Relaxed structures from a DFT study of a free-standing 0.46 nm diameter [2-1-10] nanowire of VSi2 (P6222); 6 atoms per repeat

They can include metastable forms, forms that only their symmetry keeps from distorting, and reference structures, such as a clean host or a free molecule. Many lattices were held, and may come from another functional.

A wire (4 Si and 2 V atoms), relaxed in PBEsol:
6
Lattice="4.5326 0 0 0 14.4 0 0 -7.2 12.4708" pbc="T F F"
Si 3.918 2.375 5.24
Si 3.919 4.809 5.22
V 1.787 3.594 5.279
Si 0.626 2.39 7.249
V 2.756 3.608 7.191
Si 0.624 4.824 7.232

A wire (4 Si and 2 V atoms), relaxed in PBEsol:
6
Lattice="4.5326 0 0 0 14.4 0 0 -7.2 12.4708" pbc="T F F"
Si 3.404 2.456 4.984
Si 3.396 4.744 4.984
V 1.134 3.6 5.238
V 3.399 3.6 7.233
Si 1.129 2.456 7.486
Si 1.137 4.744 7.486

A wire (4 Si and 2 V atoms), relaxed in r2SCAN:
6
Lattice="4.5326 0 0 0 14.4 0 0 -7.2 12.4708" pbc="T F F"
V 1.736 3.592 5.131
Si 3.908 4.797 5.24
Si 3.907 2.387 5.258
Si 0.636 2.402 7.23
Si 0.635 4.812 7.213
V 2.807 3.61 7.34
